Relaxed point defects in AlSi29C29N (Cm)

Each is one defect in a periodic cell, named by the atoms that it adds and removes. Nearby atoms may have rearranged, and its site needn't be the most stable one. Unless it was free, the lattice is the bulk crystal's, which may come from another functional.

One interstitial N atom (Al3C87N4Si87, charge +1), relaxed in r2SCAN:
181
Lattice="0 -9.2259 0 7.9977 -4.613 -0.0023 -0.0073 0 25.2331" pbc="T T T"
N 5.943 -9.023 1.433
C 5.318 -12.288 1.887
C 2.642 -10.726 1.871
C 2.547 -7.666 1.86
C 0.036 -6.174 1.852
C 5.297 -6.151 1.879
C 0.073 -3.051 1.859
C 2.684 -4.6 1.958
C 7.972 -4.621 1.953
C 4.889 -9.199 2.195
Si 7.108 -12.309 2.522
Si 1.722 -9.218 2.547
Si 7.326 -9.247 2.475
Si 7.096 -6.162 2.519
Si 1.768 -6.129 2.522
Si 4.436 -4.609 2.546
Si 1.81 -3.074 2.528
Si 4.23 -7.545 2.58
Si 4.342 -10.887 2.659
C 7.081 -12.302 4.422
C 1.764 -9.236 4.44
C 7.079 -9.24 4.354
C 1.749 -6.16 4.424
C 7.08 -6.173 4.419
C 4.437 -4.625 4.44
C 1.755 -3.078 4.425
C 4.392 -10.818 4.504
C 4.393 -7.675 4.452
Si 5.298 -9.236 5.033
Si 7.971 -7.694 5.043
Si 7.972 -4.62 5.046
Si 7.971 -10.773 5.05
Si 2.619 -7.69 5.084
Si 5.317 -6.15 5.075
Si 2.648 -4.617 5.057
Si 5.317 -3.101 5.096
Si 2.62 -1.549 5.097
C 7.973 -10.758 6.942
C 5.312 -9.222 6.93
C 7.975 -7.692 6.938
C 2.648 -4.61 6.95
C 7.974 -4.613 6.943
C 2.638 -7.685 6.965
C 5.313 -6.149 6.959
C 5.315 -3.079 6.971
C 2.635 -1.536 6.972
Si 7.093 -12.305 7.584
Si 4.424 -10.765 7.581
Si 1.75 -9.228 7.591
Si 7.087 -9.227 7.575
Si 4.424 -7.691 7.58
Si 7.091 -6.154 7.58
Si 1.755 -6.147 7.584
Si 4.423 -4.617 7.591
Si 1.754 -3.082 7.586
C 7.1 -12.306 9.474
C 4.431 -10.767 9.472
C 1.763 -9.23 9.479
C 7.095 -9.231 9.468
C 4.431 -7.695 9.472
C 1.763 -6.154 9.475
C 7.098 -6.156 9.472
C 4.43 -4.619 9.479
C 1.763 -3.082 9.476
Si 7.985 -10.763 10.1
Si 5.319 -9.227 10.1
Si 2.653 -7.689 10.102
Si 7.985 -7.69 10.1
Si 5.32 -6.153 10.101
Si 2.653 -4.614 10.104
Si 7.986 -4.613 10.102
Si 5.321 -3.075 10.099
Si 2.654 -1.538 10.1
C 7.99 -13.831 11.995
C 5.326 -12.292 11.993
C 2.659 -10.755 11.994
C 7.991 -10.754 11.993
C 5.326 -9.217 11.994
C 2.659 -7.678 11.996
C 7.991 -7.68 11.994
C 5.326 -6.142 11.995
C 2.659 -4.604 11.997
Si 7.104 -12.295 12.617
Si 4.439 -10.758 12.617
Si 1.773 -9.22 12.619
Si 7.105 -9.22 12.618
Si 4.439 -7.683 12.618
Si 1.772 -6.145 12.62
Si 7.105 -6.146 12.619
Si 4.439 -4.607 12.618
Si 1.773 -3.069 12.62
C 7.113 -12.298 14.514
C 4.448 -10.76 14.514
C 1.782 -9.223 14.516
C 7.114 -9.222 14.516
C 4.448 -7.685 14.515
C 1.781 -6.148 14.517
C 7.113 -6.148 14.516
C 4.449 -4.61 14.516
C 1.782 -3.071 14.517
Si 5.337 -12.292 15.135
Si 2.672 -10.756 15.136
Si 0.005 -9.218 15.134
Si 5.337 -9.219 15.134
Si 2.672 -7.681 15.137
Si 0.005 -6.144 15.138
Si 5.337 -6.144 15.137
Si 2.671 -4.605 15.134
Si 0.005 -3.067 15.138
C 5.342 -12.284 17.036
C 2.677 -10.747 17.038
C 0.01 -9.21 17.033
C 5.342 -9.208 17.034
C 2.677 -7.672 17.038
C 0.011 -6.135 17.039
C 5.342 -6.135 17.038
C 2.676 -4.596 17.032
C 0.011 -3.058 17.04
Si 1.786 -9.213 17.65
Si 7.12 -9.212 17.65
Si 4.453 -4.599 17.65
Si 7.122 -12.291 17.651
Si 4.457 -10.747 17.654
Si 4.457 -7.677 17.655
Si 1.792 -6.135 17.652
Si 7.122 -6.134 17.652
Si 1.793 -3.063 17.653
C 4.46 -4.602 19.55
C 7.128 -12.296 19.555
C 4.467 -10.748 19.563
C 1.792 -9.217 19.55
C 7.128 -9.215 19.553
C 4.464 -7.679 19.563
C 1.801 -6.137 19.555
C 7.129 -6.136 19.556
C 1.802 -3.065 19.557
Si 5.349 -12.291 20.166
Si 2.685 -10.744 20.164
Si 0.021 -9.212 20.184
Si 5.357 -9.208 20.183
Si 2.68 -7.679 20.161
Si 0.022 -6.141 20.155
Si 5.35 -6.13 20.165
Si 2.691 -4.597 20.181
Si 0.023 -3.058 20.158
C 0.025 -6.135 22.046
C 5.349 -12.287 22.066
C 2.686 -10.729 22.063
C 0.023 -9.207 22.113
C 5.371 -9.197 22.126
C 2.675 -7.676 22.058
C 5.348 -6.118 22.065
C 2.696 -4.591 22.106
C 0.031 -3.047 22.05
Si 7.194 -9.207 22.63
Si 7.12 -12.269 22.698
Si 4.452 -10.768 22.69
Si 1.81 -9.208 22.682
Si 4.438 -7.636 22.681
Si 7.117 -6.151 22.699
Si 1.791 -6.148 22.691
Si 4.482 -4.592 22.689
Si 1.8 -3.037 22.694
N 7.308 -9.21 24.467
C 4.374 -7.583 24.545
C 1.741 -6.216 24.548
C 7.07 -12.212 24.564
C 4.414 -10.81 24.561
N 1.877 -9.211 24.561
C 7.056 -6.235 24.565
N 4.556 -4.589 24.566
C 1.767 -2.973 24.553
Al 5.436 -9.163 24.907
Si 5.345 -12.257 25.213
Si 2.691 -10.748 25.201
Al -0.005 -9.221 25.213
Si 2.657 -7.66 25.197
Si 0.029 -6.156 25.182
Si 5.332 -6.163 25.213
Al 2.679 -4.598 25.207
Si 0.043 -3.045 25.185

One interstitial N atom (Al3C87N4Si87, charge +3), loosely relaxed in r2SCAN:
181
Lattice="0 -9.2259 0 7.9977 -4.613 -0.0023 -0.0073 0 25.2331" pbc="T T T"
Si 5.262 -6.149 0.069
Si 0.02 -3.115 0.066
N 7.77 -5.136 0.489
C 2.596 -7.749 1.85
C 7.956 -10.819 1.857
C 7.944 -7.791 1.922
C 5.232 -6.202 1.929
C 7.838 -4.884 1.851
C 5.278 -3.141 1.858
C 2.611 -1.569 1.862
C 5.301 -9.269 1.959
C 2.631 -4.651 1.95
Si 7.036 -12.335 2.504
Si 4.407 -10.79 2.532
Si 1.75 -9.282 2.521
Si 4.377 -7.769 2.55
Si 1.743 -6.184 2.527
Si 1.741 -3.134 2.547
Si 7.046 -9.308 2.571
Si 6.977 -6.326 2.639
Si 4.375 -4.659 2.57
C 7.071 -12.379 4.383
C 4.393 -10.833 4.421
C 1.714 -9.285 4.399
C 7.072 -9.303 4.446
C 4.383 -7.751 4.435
C 1.734 -6.214 4.419
C 4.405 -4.673 4.446
C 1.727 -3.127 4.432
C 7.041 -6.246 4.477
Si 7.966 -10.832 5.064
Si 5.285 -9.288 5.067
Si 7.959 -7.766 5.093
Si 2.611 -7.741 5.066
Si 5.266 -6.216 5.096
Si 2.621 -4.666 5.065
Si 7.943 -4.69 5.067
Si 5.283 -3.138 5.064
Si 2.618 -1.602 5.062
C 7.961 -10.81 6.95
C 7.956 -4.654 6.947
C 5.299 -3.112 6.95
C 2.625 -1.571 6.949
C 5.293 -9.263 6.953
C 2.622 -7.728 6.953
C 7.961 -7.732 6.968
C 5.286 -6.191 6.97
C 2.626 -4.65 6.953
Si 7.073 -12.34 7.592
Si 4.408 -10.797 7.587
Si 1.739 -9.262 7.591
Si 7.071 -9.269 7.591
Si 4.402 -7.729 7.594
Si 1.741 -6.189 7.592
Si 7.069 -6.192 7.594
Si 4.405 -4.649 7.592
Si 1.742 -3.113 7.594
C 7.085 -12.334 9.479
C 4.418 -10.796 9.477
C 1.752 -9.258 9.48
C 7.084 -9.262 9.48
C 4.416 -7.723 9.482
C 1.754 -6.183 9.483
C 7.085 -6.183 9.481
C 4.418 -4.643 9.482
C 1.755 -3.107 9.482
Si 7.977 -10.793 10.112
Si 5.309 -9.256 10.111
Si 2.642 -7.717 10.113
Si 7.976 -7.718 10.109
Si 5.308 -6.18 10.11
Si 2.644 -4.641 10.113
Si 7.975 -4.643 10.112
Si 5.309 -3.105 10.111
Si 2.643 -1.566 10.112
C 7.983 -10.768 12.005
C 5.317 -9.231 12.004
C 2.651 -7.693 12.006
C 7.983 -7.693 12.002
C 5.317 -6.155 12.003
C 2.651 -4.617 12.006
C 7.983 -4.617 12.003
C 5.317 -3.079 12.004
C 2.651 -1.542 12.005
Si 7.096 -12.304 12.629
Si 4.43 -10.767 12.631
Si 1.764 -9.229 12.631
Si 7.096 -9.229 12.629
Si 4.43 -7.691 12.629
Si 1.764 -6.155 12.632
Si 7.095 -6.154 12.627
Si 4.43 -4.617 12.63
Si 1.763 -3.079 12.63
C 7.108 -12.297 14.528
C 4.442 -10.761 14.53
C 1.778 -9.222 14.53
C 7.109 -9.221 14.527
C 4.443 -7.684 14.527
C 1.776 -6.147 14.531
C 7.109 -6.146 14.525
C 4.443 -4.609 14.528
C 1.776 -3.071 14.528
Si 5.334 -12.294 15.146
Si 2.665 -10.756 15.147
Si 0.001 -9.217 15.144
Si 5.333 -9.217 15.142
Si 2.669 -7.68 15.147
Si 0 -6.142 15.148
Si 5.336 -6.142 15.144
Si 2.667 -4.603 15.143
Si 0.001 -3.064 15.146
C 5.341 -9.194 17.043
C 2.675 -4.581 17.045
C 5.341 -12.273 17.055
C 2.673 -10.735 17.056
C 0.011 -9.192 17.052
C 2.679 -7.657 17.056
C 0.007 -6.118 17.056
C 5.347 -6.119 17.052
C 0.007 -3.04 17.054
Si 7.122 -12.274 17.659
Si 4.457 -10.731 17.652
Si 1.787 -9.196 17.657
Si 7.116 -9.19 17.654
Si 4.464 -7.658 17.658
Si 1.791 -6.117 17.653
Si 7.125 -6.113 17.663
Si 4.451 -4.59 17.656
Si 1.785 -3.052 17.66
C 7.132 -12.261 19.589
C 4.468 -10.725 19.557
C 1.805 -9.187 19.581
C 7.124 -9.175 19.564
C 4.484 -7.648 19.572
C 1.802 -6.108 19.56
C 7.143 -6.095 19.598
C 4.46 -4.588 19.568
C 1.79 -3.048 19.577
Si 5.333 -12.267 20.149
Si 2.695 -10.739 20.147
Si 2.707 -7.631 20.142
Si 0.026 -6.083 20.147
Si 0.038 -9.167 20.183
Si 5.355 -9.188 20.185
Si 5.366 -6.103 20.186
Si 2.688 -4.575 20.187
Si 0.013 -3.026 20.188
C 5.314 -12.266 22.044
C 2.698 -10.746 22.039
C 2.732 -7.608 22.034
C 0.026 -6.044 22.04
C 5.355 -9.183 22.125
C 5.387 -6.079 22.126
C 2.69 -4.568 22.127
C 0.005 -2.999 22.124
C 0.08 -9.109 22.249
Si 7.045 -12.11 22.615
Si 1.978 -9.177 22.579
Si 4.448 -10.747 22.707
Si 7.137 -9.16 22.694
Si 4.483 -7.621 22.709
Si 1.787 -6.123 22.685
Si 4.471 -4.572 22.702
Si 1.785 -3.025 22.715
Si 7.144 -6.085 22.761
N 2.08 -9.178 24.427
Al 0.277 -8.772 24.363
C 6.965 -12.036 24.469
C 4.364 -10.844 24.565
N 7.193 -9.168 24.57
C 4.437 -7.581 24.567
C 1.696 -6.255 24.55
N 4.537 -4.605 24.576
C 1.698 -2.981 24.575
C 7.078 -6.132 24.863
Si 5.299 -12.276 25.205
Si 7.971 -10.723 25.209
Al 5.31 -9.233 25.225
Si 2.722 -7.651 25.204
Al 2.64 -4.607 25.218
Si 2.658 -1.543 25.2

One interstitial N atom (Al3C87N4Si87, charge -1), loosely relaxed in r2SCAN:
181
Lattice="0 -9.2259 0 7.9977 -4.613 -0.0023 -0.0073 0 25.2331" pbc="T T T"
Al 7.974 -13.824 -0.001
Al 5.34 -9.245 -0.002
Al 2.756 -4.588 0.042
N 4.954 -3.638 1.106
C 2.674 -10.75 1.887
C 7.993 -10.749 1.882
C 2.651 -7.698 1.889
C 7.99 -7.686 1.884
C 5.309 -6.158 1.889
C 7.989 -13.817 1.972
C 5.338 -9.207 1.974
C 2.636 -4.631 2.024
C 5.353 -12.212 2.322
Si 1.76 -9.23 2.541
Si 7.097 -9.223 2.544
Si 4.447 -7.693 2.532
Si 1.768 -6.145 2.546
Si 7.088 -6.136 2.523
Si 4.429 -4.601 2.54
Si 1.786 -3.092 2.537
Si 7.148 -12.282 2.623
Si 4.433 -10.689 2.637
C 4.429 -7.696 4.449
C 7.091 -6.163 4.442
C 7.129 -12.295 4.511
C 4.42 -10.742 4.52
C 1.778 -9.239 4.453
C 7.114 -9.235 4.456
C 1.757 -6.178 4.457
C 4.422 -4.665 4.5
C 1.772 -3.072 4.451
Si 5.326 -9.218 5.081
Si 2.657 -7.697 5.07
Si 7.993 -7.687 5.061
Si 0.001 -6.153 5.097
Si 5.313 -6.162 5.08
Si 2.66 -4.63 5.061
Si 7.995 -4.62 5.068
Si 5.312 -3.096 5.052
Si 2.652 -1.537 5.091
C 7.992 -10.757 6.99
C 5.331 -9.219 6.983
C 2.659 -7.69 6.977
C 7.991 -7.687 6.97
C 5.329 -6.16 6.985
C 2.649 -4.614 6.975
C 7.991 -4.62 6.974
C 5.323 -3.077 6.972
C 2.651 -1.539 6.989
Si 7.099 -12.307 7.58
Si 4.439 -10.769 7.581
Si 1.769 -9.231 7.592
Si 7.105 -9.225 7.593
Si 4.439 -7.693 7.593
Si 1.772 -6.154 7.592
Si 7.103 -6.158 7.589
Si 4.435 -4.619 7.576
Si 1.768 -3.083 7.59
C 7.107 -12.314 9.486
C 4.442 -10.774 9.487
C 1.775 -9.237 9.492
C 7.108 -9.235 9.492
C 4.44 -7.701 9.493
C 1.777 -6.164 9.493
C 7.109 -6.163 9.491
C 4.44 -4.626 9.486
C 1.774 -3.087 9.492
Si 5.33 -9.234 10.102
Si 2.664 -7.697 10.105
Si -0.002 -6.159 10.101
Si 5.33 -6.159 10.099
Si 2.664 -4.621 10.101
Si -0.002 -3.083 10.106
Si 5.329 -3.084 10.096
Si 2.664 -1.546 10.1
Si -0.002 -0.008 10.103
C 5.331 -9.229 12.001
C 2.665 -7.691 12.002
C 0 -6.154 12.001
C 5.331 -6.153 12
C 2.666 -4.616 12.001
C 0 -3.078 12.004
C 5.331 -3.079 11.998
C 2.666 -1.541 12
C -0.001 -0.003 12.002
Si 7.109 -12.308 12.614
Si 4.444 -10.771 12.614
Si 1.778 -9.233 12.616
Si 7.11 -9.233 12.614
Si 4.444 -7.695 12.615
Si 1.778 -6.157 12.616
Si 7.109 -6.157 12.615
Si 4.444 -4.62 12.616
Si 1.779 -3.082 12.616
C 7.115 -12.314 14.511
C 4.45 -10.778 14.511
C 1.783 -9.24 14.512
C 7.115 -9.24 14.51
C 4.45 -7.702 14.511
C 1.783 -6.164 14.512
C 7.115 -6.164 14.51
C 4.45 -4.626 14.513
C 1.784 -3.088 14.512
Si 5.338 -9.237 15.129
Si 2.672 -7.699 15.129
Si 0.006 -6.161 15.132
Si 5.338 -6.161 15.13
Si 2.672 -4.623 15.129
Si 0.007 -3.085 15.13
Si 5.338 -3.085 15.132
Si 2.673 -1.548 15.131
Si 0.006 -0.009 15.13
C 5.34 -12.305 17.026
C 2.674 -10.767 17.024
C 0.007 -9.229 17.022
C 5.34 -9.23 17.021
C 2.673 -7.692 17.02
C 0.008 -6.155 17.026
C 5.34 -6.156 17.024
C 2.672 -4.617 17.022
C 0.008 -3.079 17.021
Si 7.121 -12.31 17.647
Si 4.452 -10.769 17.647
Si 1.785 -9.232 17.644
Si 7.118 -9.232 17.642
Si 4.45 -7.7 17.643
Si 1.787 -6.159 17.645
Si 7.122 -6.158 17.644
Si 4.45 -4.622 17.642
Si 1.785 -3.083 17.645
C 7.127 -12.315 19.54
C 4.456 -10.771 19.54
C 1.788 -9.237 19.532
C 7.123 -9.236 19.53
C 4.452 -7.709 19.53
C 1.791 -6.166 19.534
C 7.13 -6.164 19.533
C 4.452 -4.631 19.53
C 1.787 -3.087 19.535
Si 5.35 -6.174 20.138
Si 5.343 -3.086 20.146
Si 2.671 -10.768 20.158
Si 0.019 -9.238 20.176
Si 5.353 -9.228 20.17
Si 2.676 -7.702 20.168
Si 0.016 -6.15 20.159
Si 2.668 -4.622 20.159
Si 0.013 -3.087 20.171
C 2.663 -10.756 22.04
C 5.351 -6.176 22.002
C 0.017 -6.134 22.039
C 2.664 -4.618 22.046
C 5.338 -3.087 22.025
C 0.022 -9.233 22.08
C 5.36 -9.219 22.07
C 2.672 -7.697 22.06
C 0.013 -3.082 22.064
Si 4.437 -10.758 22.647
Si 4.45 -4.667 22.565
Si 7.137 -12.285 22.651
Si 1.804 -9.231 22.701
Si 7.141 -9.228 22.691
Si 4.449 -7.683 22.702
Si 1.784 -6.164 22.712
Si 7.107 -6.17 22.7
Si 1.79 -3.07 22.707
N 4.508 -4.71 24.315
C 7.09 -12.218 24.481
C 4.397 -10.815 24.475
N 1.872 -9.231 24.558
N 7.213 -9.226 24.553
C 4.405 -7.632 24.558
C 1.739 -6.217 24.57
C 7.058 -6.233 24.558
C 1.753 -3.01 24.566
Si 5.3 -3.137 24.843
Si 2.674 -7.672 25.219
Si 0.006 -6.169 25.216
Si 5.323 -6.146 25.204
Si 0.017 -3.059 25.223
Si 2.702 -1.564 25.219

One interstitial N atom (Al3C87N4Si87, charge -3), loosely relaxed in r2SCAN:
181
Lattice="0 -9.2259 0 7.9977 -4.613 -0.0023 -0.0073 0 25.2331" pbc="T T T"
Al 5.325 -9.27 0.035
Si -0.001 -6.184 0.004
Si 5.383 -12.193 0.192
N 4.707 -4.475 0.492
C 2.659 -10.747 1.897
C 2.649 -7.705 1.906
C 7.993 -7.692 1.878
C 0.01 -6.125 1.905
C 5.341 -9.209 2.009
C 5.35 -6.241 1.972
C 2.628 -4.606 2.014
C 7.978 -4.602 1.982
C 5.415 -12.107 2.097
Si 4.495 -4.576 2.306
Si 1.749 -9.229 2.532
Si 7.103 -9.22 2.54
Si 4.453 -7.696 2.545
Si 7.084 -6.163 2.519
Si 1.792 -6.125 2.52
Si 1.779 -3.098 2.511
Si 7.141 -12.266 2.583
Si 4.45 -10.695 2.601
C 4.46 -4.607 4.421
C 1.77 -3.059 4.445
C 7.129 -12.292 4.486
C 4.418 -10.748 4.499
C 1.779 -9.23 4.455
C 7.12 -9.227 4.46
C 4.425 -7.693 4.47
C 1.773 -6.167 4.452
C 7.113 -6.161 4.454
Si 5.32 -6.132 5.018
Si 2.69 -4.608 4.995
Si 5.322 -3.082 5.027
Si 0 -0.004 5.049
Si 5.326 -9.214 5.057
Si 2.66 -7.689 5.056
Si 0.011 -6.146 5.067
Si 0.003 -3.069 5.054
Si 2.652 -1.533 5.067
C 2.661 -4.603 6.946
C 7.994 -13.834 6.966
C 5.329 -12.288 6.961
C 2.655 -10.754 6.978
C 5.332 -9.215 6.972
C 2.657 -7.682 6.972
C 7.994 -7.681 6.968
C -0.002 -6.137 6.977
C 5.328 -6.143 6.958
Si 4.439 -4.607 7.548
Si 7.104 -12.297 7.559
Si 4.441 -10.759 7.562
Si 1.77 -9.222 7.573
Si 7.107 -9.219 7.57
Si 4.441 -7.68 7.561
Si 1.778 -6.14 7.562
Si 7.102 -6.147 7.561
Si 1.775 -3.077 7.563
C 7.106 -12.305 9.472
C 4.44 -10.767 9.474
C 1.773 -9.229 9.48
C 7.106 -9.229 9.478
C 4.439 -7.692 9.474
C 1.776 -6.153 9.475
C 7.106 -6.155 9.474
C 4.439 -4.617 9.469
C 1.774 -3.081 9.476
Si 5.327 -9.226 10.082
Si 2.662 -7.688 10.083
Si 7.994 -7.688 10.082
Si -0.003 -6.152 10.083
Si 5.327 -6.15 10.08
Si 2.664 -4.613 10.083
Si 7.992 -4.613 10.081
Si 5.327 -3.076 10.079
Si 2.662 -1.539 10.082
C 7.99 -13.835 11.982
C 2.66 -10.761 11.983
C 7.992 -10.761 11.982
C 5.325 -9.223 11.983
C 2.659 -7.685 11.984
C 7.991 -7.685 11.984
C 5.325 -6.147 11.984
C 2.66 -4.609 11.986
C 5.325 -3.072 11.983
Si 7.102 -12.302 12.601
Si 4.437 -10.765 12.601
Si 1.771 -9.227 12.601
Si 7.103 -9.228 12.6
Si 4.437 -7.689 12.602
Si 1.771 -6.152 12.603
Si 7.103 -6.151 12.601
Si 4.438 -4.614 12.604
Si 1.772 -3.075 12.603
C 7.103 -12.31 14.493
C 4.437 -10.773 14.494
C 1.772 -9.234 14.492
C 7.103 -9.236 14.491
C 4.438 -7.699 14.495
C 1.77 -6.16 14.496
C 7.104 -6.159 14.494
C 4.438 -4.622 14.498
C 1.772 -3.083 14.495
Si 7.988 -10.769 15.124
Si 5.327 -9.234 15.123
Si 2.659 -7.695 15.122
Si 7.99 -7.696 15.118
Si 5.326 -6.158 15.124
Si 2.658 -4.619 15.123
Si 5.326 -3.079 15.126
Si 2.66 -1.54 15.123
Si -0.005 -0.003 15.123
C 7.991 -13.835 17.002
C 2.659 -10.759 17.006
C 7.983 -10.766 17.008
C 5.324 -9.233 17.006
C 2.654 -7.692 17.003
C 7.984 -7.695 16.997
C 5.324 -6.157 17.007
C 2.65 -4.614 17.005
C 5.323 -3.075 17.011
Si 4.43 -7.707 17.642
Si 1.762 -6.163 17.642
Si 7.114 -6.154 17.633
Si 4.431 -4.619 17.636
Si 1.762 -3.07 17.634
Si 7.101 -12.308 17.656
Si 4.434 -10.767 17.656
Si 1.767 -9.23 17.654
Si 7.097 -9.233 17.654
C 7.099 -12.317 19.54
C 4.434 -10.777 19.539
C 1.768 -9.235 19.536
C 7.097 -9.242 19.536
C 4.428 -7.726 19.509
C 1.757 -6.177 19.511
C 7.126 -6.16 19.497
C 4.426 -4.637 19.503
C 1.759 -3.067 19.497
Si 5.346 -6.194 20.096
Si 2.616 -4.616 20.113
Si 7.988 -10.773 20.199
Si 5.324 -9.238 20.216
Si 2.658 -7.696 20.185
Si 7.988 -7.699 20.171
Si 5.316 -3.093 20.169
Si 2.654 -1.543 20.181
Si -0.006 -0.008 20.197
C 5.381 -6.211 21.898
C 2.571 -4.586 21.929
C 5.3 -3.11 22.038
C 2.653 -10.755 22.065
C 7.99 -10.769 22.077
C -0.005 -9.225 22.101
C 5.321 -9.237 22.115
C 2.652 -7.697 22.059
C 7.982 -7.699 22.053
Si 4.375 -4.727 22.451
Si 7.065 -12.296 22.733
Si 4.429 -10.809 22.736
Si 1.784 -9.225 22.715
Si 7.112 -9.24 22.707
Si 7.069 -6.175 22.688
Si 1.762 -3.078 22.691
Si 4.411 -7.616 22.76
Si 1.828 -6.144 22.752
N 3.994 -5.438 23.865
C 6.983 -6.245 24.538
C 7.018 -12.218 24.586
C 4.38 -10.879 24.588
N 1.826 -9.264 24.566
N 7.191 -9.244 24.569
C 4.382 -7.755 24.617
C 1.665 -6.286 24.598
C 1.727 -3.043 24.553
Si 5.171 -6.083 25.143
Si 2.655 -7.706 25.226
Si 7.976 -7.675 25.2
Al 2.815 -4.674 25.181
Al 7.918 -4.631 25.227
Si 2.654 -1.583 25.219

One interstitial N atom (Al3C87N4Si87, charge +2, atomic moments summing to 0.7 μB), loosely relaxed in r2SCAN:
181
Lattice="0 -9.2259 0 7.9977 -4.613 -0.0023 -0.0073 0 25.2331" pbc="T T T"
N 5.891 -9.149 1.441
C 0.024 -6.156 1.843
C 0.037 -3.044 1.841
C 2.585 -7.683 1.86
C 5.305 -6.149 1.873
C 2.679 -4.603 1.946
C 7.972 -4.605 1.944
C 5.309 -3.063 1.875
C 2.609 -1.509 1.856
C 4.876 -9.219 2.203
Si 7.101 -12.302 2.523
Si 7.352 -9.225 2.515
Si 1.772 -6.13 2.52
Si 7.098 -6.138 2.525
Si 4.43 -4.61 2.545
Si 1.788 -3.087 2.524
Si 4.283 -10.939 2.643
Si 1.715 -9.216 2.55
Si 4.251 -7.506 2.622
C 7.082 -12.293 4.417
C 1.764 -9.228 4.436
C 7.077 -9.227 4.365
C 1.748 -6.157 4.417
C 7.083 -6.161 4.418
C 4.437 -4.616 4.435
C 1.752 -3.073 4.416
C 4.395 -10.799 4.477
C 4.398 -7.666 4.466
Si 7.973 -10.77 5.062
Si 5.301 -9.226 5.059
Si 2.614 -7.684 5.097
Si 7.973 -7.678 5.059
Si 5.325 -6.133 5.09
Si 2.647 -4.612 5.062
Si 7.973 -4.609 5.057
Si 5.323 -3.094 5.095
Si 2.614 -1.539 5.099
C 7.975 -10.75 6.944
C 5.314 -9.217 6.939
C 7.977 -7.684 6.942
C 2.648 -4.604 6.947
C 7.976 -4.604 6.945
C 2.641 -7.679 6.967
C 5.315 -6.141 6.963
C 5.314 -3.068 6.965
C 2.64 -1.53 6.968
Si 7.094 -12.296 7.593
Si 4.424 -10.759 7.595
Si 1.753 -9.221 7.601
Si 7.091 -9.22 7.59
Si 4.425 -7.682 7.595
Si 1.757 -6.139 7.594
Si 7.094 -6.145 7.591
Si 4.423 -4.608 7.598
Si 1.758 -3.076 7.594
C 7.101 -12.3 9.477
C 4.434 -10.762 9.478
C 1.765 -9.226 9.482
C 7.097 -9.225 9.474
C 4.433 -7.69 9.478
C 7.101 -6.151 9.476
C 1.766 -6.149 9.478
C 4.432 -4.613 9.48
C 1.766 -3.077 9.478
Si 5.323 -12.297 10.11
Si 7.987 -10.759 10.11
Si 5.322 -9.222 10.112
Si 2.655 -7.684 10.111
Si 7.988 -7.685 10.109
Si 5.323 -6.147 10.109
Si 2.655 -4.609 10.112
Si 7.988 -4.609 10.111
Si 2.655 -1.534 10.111
C 7.992 -13.827 11.999
C 5.327 -12.289 11.999
C 2.661 -10.752 12
C 7.992 -10.751 11.999
C 5.327 -9.214 12
C 2.661 -7.675 12
C 7.992 -7.676 11.999
C 5.327 -6.139 11.999
C 2.661 -4.601 12.001
Si 7.106 -12.292 12.624
Si 4.44 -10.755 12.625
Si 1.775 -9.217 12.625
Si 7.106 -9.217 12.625
Si 4.44 -7.679 12.625
Si 1.774 -6.142 12.626
Si 7.106 -6.142 12.624
Si 4.44 -4.604 12.624
Si 1.774 -3.066 12.625
C 7.114 -12.297 14.519
C 4.449 -10.76 14.52
C 1.783 -9.222 14.521
C 7.115 -9.222 14.521
C 4.449 -7.684 14.52
C 1.782 -6.147 14.521
C 7.114 -6.147 14.519
C 4.449 -4.609 14.52
C 1.783 -3.071 14.521
Si 5.338 -12.293 15.138
Si 2.673 -10.756 15.138
Si 0.006 -9.218 15.137
Si 5.338 -9.218 15.137
Si 2.672 -7.68 15.139
Si 0.006 -6.143 15.14
Si 5.338 -6.144 15.138
Si 2.672 -4.605 15.136
Si 0.006 -3.067 15.14
C 5.342 -12.285 17.04
C 2.678 -10.748 17.041
C 0.01 -9.211 17.036
C 5.342 -9.211 17.038
C 2.677 -7.674 17.041
C 0.011 -6.136 17.042
C 5.342 -6.136 17.04
C 2.676 -4.598 17.035
C 0.011 -3.06 17.042
Si 7.122 -12.293 17.648
Si 1.786 -9.215 17.647
Si 7.119 -9.214 17.647
Si 1.792 -6.137 17.649
Si 7.122 -6.136 17.648
Si 4.453 -4.601 17.646
Si 1.792 -3.065 17.648
Si 4.457 -10.749 17.652
Si 4.457 -7.679 17.652
C 4.46 -4.607 19.549
C 7.127 -12.299 19.556
C 4.466 -10.752 19.566
C 1.792 -9.22 19.551
C 7.128 -9.22 19.555
C 4.464 -7.684 19.566
C 1.801 -6.142 19.555
C 7.129 -6.139 19.556
C 1.801 -3.07 19.555
Si 0.023 -6.145 20.148
Si 0.023 -3.061 20.148
Si 5.349 -12.297 20.156
Si 2.683 -10.749 20.154
Si 0.021 -9.215 20.175
Si 5.358 -9.214 20.175
Si 2.681 -7.683 20.154
Si 5.35 -6.134 20.155
Si 2.69 -4.602 20.17
C 0.028 -6.141 22.045
C 0.03 -3.051 22.047
C 5.349 -12.293 22.063
C 2.684 -10.735 22.06
C 0.023 -9.21 22.112
C 5.372 -9.206 22.137
C 2.68 -7.682 22.059
C 5.349 -6.124 22.062
C 2.695 -4.597 22.103
Si 7.2 -9.212 22.613
Si 7.119 -12.273 22.686
Si 4.446 -10.78 22.673
Si 1.81 -9.213 22.668
Si 4.443 -7.641 22.671
Si 1.794 -6.155 22.68
Si 7.118 -6.153 22.686
Si 4.481 -4.599 22.671
Si 1.798 -3.044 22.678
N 7.308 -9.214 24.469
C 1.75 -6.227 24.545
C 1.764 -2.983 24.543
C 7.068 -12.213 24.559
C 4.401 -10.833 24.557
N 1.881 -9.215 24.558
C 4.394 -7.596 24.553
C 7.057 -6.232 24.559
N 4.554 -4.599 24.559
Al 5.434 -9.203 24.822
Si 5.341 -12.273 25.196
Si 2.676 -10.756 25.18
Al -0.002 -9.219 25.199
Si 2.667 -7.67 25.185
Si 0.037 -6.163 25.165
Si 5.335 -6.155 25.196
Al 2.679 -4.603 25.19
Si 0.045 -3.042 25.159
